Relaxed structures: Cr5B6

In Cr5B6, one Cr atom in 20 (site 2 of 3) was replaced by Mn, Fe or Ni. All runs used one cell of 44 atoms, in which the atoms and the lattice relaxed.

Cr5B6 (Cmmm), relaxed in PBEsol:
{"group": "Cmmm", "cell": {"a": 2.912, "b": 20.704, "c": 2.884}, "sites": [["B", "4i", 0, 0.2745, 0], ["B", "4j", 0, 0.0875, 0.5], ["B", "4j", 0, 0.4585, 0.5], ["Cr", "2a", 0, 0, 0], ["Cr", "4i", 0, 0.3832, 0], ["Cr", "4j", 0, 0.1957, 0.5]]}

Cr5B6 (Cmmm), relaxed in HSE06:
{"group": "Cmmm", "cell": {"a": 2.902, "b": 20.688, "c": 2.866}, "sites": [["B", "4i", 0, 0.2747, 0], ["B", "4j", 0, 0.088, 0.5], ["B", "4j", 0, 0.4585, 0.5], ["Cr", "2a", 0, 0, 0], ["Cr", "4i", 0, 0.3836, 0], ["Cr", "4j", 0, 0.1959, 0.5]]}

Mn substituting for Cr (site 2 of 3) in Cr5B6 (Cmmm), 1 in 20, spin-polarized, relaxed in PBEsol:
44
Lattice="-5.8225 0 -0.0001 2.9112 0 -5.7664 1.4557 -10.3467 2.8832" pbc="T T T"
Cr -0.005 -4.054 -4.324
Cr 2.916 -4.055 -4.324
B -2.914 -1.816 -4.321
B 0.003 -1.815 -4.321
B -1.456 -0.864 -4.323
B 1.456 -0.862 -4.319
Cr -0.001 -7.928 -2.883
Cr 2.912 -7.928 -2.883
B 0.004 -5.678 -2.883
B 2.908 -5.678 -2.883
B -1.456 -4.669 -2.883
B 1.456 -4.649 -2.883
Cr -1.456 -2.423 -2.883
Mn 1.456 -2.388 -2.883
B 0 -9.489 -1.446
B 2.911 -9.49 -1.44
B -1.456 -8.537 -1.443
B 1.456 -8.537 -1.443
Cr -1.456 -6.299 -1.441
Cr 1.456 -6.296 -1.44
Cr -2.907 -4.054 -1.442
Cr -0.005 -4.055 -1.442
B -2.914 -1.815 -1.446
B 0.003 -1.816 -1.446
B -4.367 -0.862 -1.447
B -1.456 -0.864 -1.444
Cr -1.446 -10.338 0
Cr 1.446 -10.338 0
Cr -2.911 -7.93 0
Cr 0 -7.932 0
B -2.911 -5.677 0
B 0 -5.678 0
B -4.367 -4.662 0
B -1.456 -4.662 0
Cr -4.367 -2.416 -0.003
Cr -1.456 -2.416 0.003
Cr -2.911 -0.004 0
Cr 0 -0.006 0
B -2.911 -9.49 1.44
B 0 -9.489 1.446
B -1.456 -8.537 1.443
B 1.456 -8.537 1.443
Cr -4.366 -6.299 1.441
Cr -1.456 -6.296 1.44

Fe substituting for Cr (site 2 of 3) in Cr5B6 (Cmmm), 1 in 20, spin-polarized, relaxed in PBEsol:
44
Lattice="-5.8256 0 0 2.9128 0 -5.7704 1.4564 -10.3368 2.8852" pbc="T T T"
Cr -0.005 -4.051 -4.329
Cr 2.918 -4.052 -4.328
B -2.921 -1.819 -4.32
B 0.008 -1.819 -4.32
B -1.457 -0.866 -4.321
B 1.456 -0.865 -4.319
Cr -0.002 -7.919 -2.886
Cr 2.914 -7.919 -2.885
B 0.005 -5.671 -2.885
B 2.908 -5.671 -2.885
B -1.456 -4.663 -2.885
B 1.456 -4.643 -2.885
Cr -1.456 -2.423 -2.885
Fe 1.456 -2.381 -2.885
B 0 -9.48 -1.45
B -2.921 -1.819 -1.45
B 0.008 -1.819 -1.45
B -4.369 -0.865 -1.451
B 2.913 -9.483 -1.439
B -1.457 -8.53 -1.446
B 1.457 -8.53 -1.445
Cr -1.457 -6.293 -1.443
Cr 1.457 -6.289 -1.439
Cr -2.907 -4.051 -1.442
Cr -0.006 -4.052 -1.442
B -1.456 -0.866 -1.449
Cr -1.439 -10.324 0
Cr 1.439 -10.324 0
Cr -2.913 -7.923 0
Cr 0 -7.926 0
B -2.913 -5.669 0
B 0 -5.67 0
B -4.369 -4.652 0.002
B -1.456 -4.652 -0.002
Cr -4.369 -2.406 0.009
Cr -1.457 -2.406 -0.009
Cr -2.913 -0.005 0
Cr 0 -0.008 0
B -2.913 -9.483 1.439
B -1.457 -8.53 1.445
B 1.457 -8.53 1.446
Cr -4.369 -6.293 1.443
Cr -1.457 -6.289 1.439
B 0 -9.48 1.45

Ni substituting for Cr (site 2 of 3) in Cr5B6 (Cmmm), 1 in 20, relaxed in PBEsol:
44
Lattice="-5.8283 0 -0.0001 2.9141 0 -5.779 1.4571 -10.3283 2.8896" pbc="T T T"
Cr -0.008 -4.052 -4.335
Cr 2.923 -4.055 -4.335
B -2.925 -1.817 -4.331
B 0.011 -1.817 -4.331
B -1.457 -0.867 -4.324
B 1.457 -0.866 -4.331
Cr 1.457 -10.326 -2.89
Cr -0.004 -7.912 -2.891
Cr 2.918 -7.912 -2.888
B 0.005 -5.669 -2.89
B 2.909 -5.669 -2.889
B -1.457 -4.659 -2.89
B 1.457 -4.65 -2.89
Cr -1.457 -2.423 -2.89
Ni 1.457 -2.378 -2.89
B 0 -9.473 -1.458
B -1.458 -8.524 -1.452
B -1.457 -0.867 -1.455
B 2.914 -9.477 -1.438
B 1.458 -8.523 -1.449
Cr -1.459 -6.291 -1.445
Cr 1.459 -6.283 -1.433
Cr -2.906 -4.052 -1.444
Cr -0.009 -4.055 -1.444
B -2.925 -1.817 -1.448
B 0.011 -1.817 -1.449
B -4.371 -0.866 -1.449
Cr -1.434 -10.315 0
Cr 1.434 -10.315 0
Cr -2.914 -7.916 0
Cr 0 -7.927 0
B -2.914 -5.66 0
B 0 -5.662 0
B -4.371 -4.637 0.005
B -1.457 -4.637 -0.005
Cr -4.372 -2.396 0.017
Cr -1.457 -2.396 -0.017
Cr 0 -0.004 0
B -2.914 -9.477 1.438
B -1.458 -8.523 1.449
Cr -4.37 -6.291 1.445
Cr -1.459 -6.283 1.433
B 0 -9.473 1.458
B 1.458 -8.524 1.452

Ni substituting for Cr (site 2 of 3) in Cr5B6 (Cmmm), 1 in 20, relaxed in HSE06:
44
Lattice="-5.8064 0 -0.0001 2.9031 0 -5.7377 1.4517 -10.3341 2.8689" pbc="T T T"
Cr -0.009 -4.064 -4.295
Cr 2.913 -4.067 -4.295
B -2.912 -1.827 -4.307
B 0.009 -1.827 -4.308
B -1.452 -0.867 -4.294
B 1.452 -0.86 -4.301
Cr 1.452 -10.324 -2.869
Cr -0.007 -7.926 -2.87
Cr 2.91 -7.926 -2.868
B 0.003 -5.685 -2.87
B 2.9 -5.685 -2.868
B -1.452 -4.661 -2.869
B 1.452 -4.653 -2.869
Cr -1.452 -2.422 -2.869
Ni 1.452 -2.362 -2.869
B 0 -9.479 -1.448
B 2.903 -9.483 -1.423
B -1.453 -8.521 -1.445
B 1.453 -8.519 -1.44
Cr -1.453 -6.296 -1.431
Cr 1.454 -6.283 -1.422
Cr -2.895 -4.064 -1.443
Cr -0.01 -4.067 -1.443
B -2.912 -1.827 -1.43
B 0.009 -1.827 -1.43
B -4.355 -0.86 -1.436
B -1.451 -0.867 -1.444
Cr -1.422 -10.318 0
Cr 1.422 -10.318 0
Cr -2.903 -7.923 0
Cr 0 -7.938 0
B -2.903 -5.666 0
B 0 -5.669 0
B -4.355 -4.626 0.013
B -1.452 -4.626 -0.013
Cr -4.355 -2.386 0.004
Cr -1.452 -2.386 -0.004
Cr 0 0.001 0
B -2.903 -9.483 1.423
B 0 -9.479 1.448
B -1.453 -8.519 1.44
B 1.453 -8.521 1.445
Cr -4.353 -6.296 1.431
Cr -1.454 -6.283 1.422
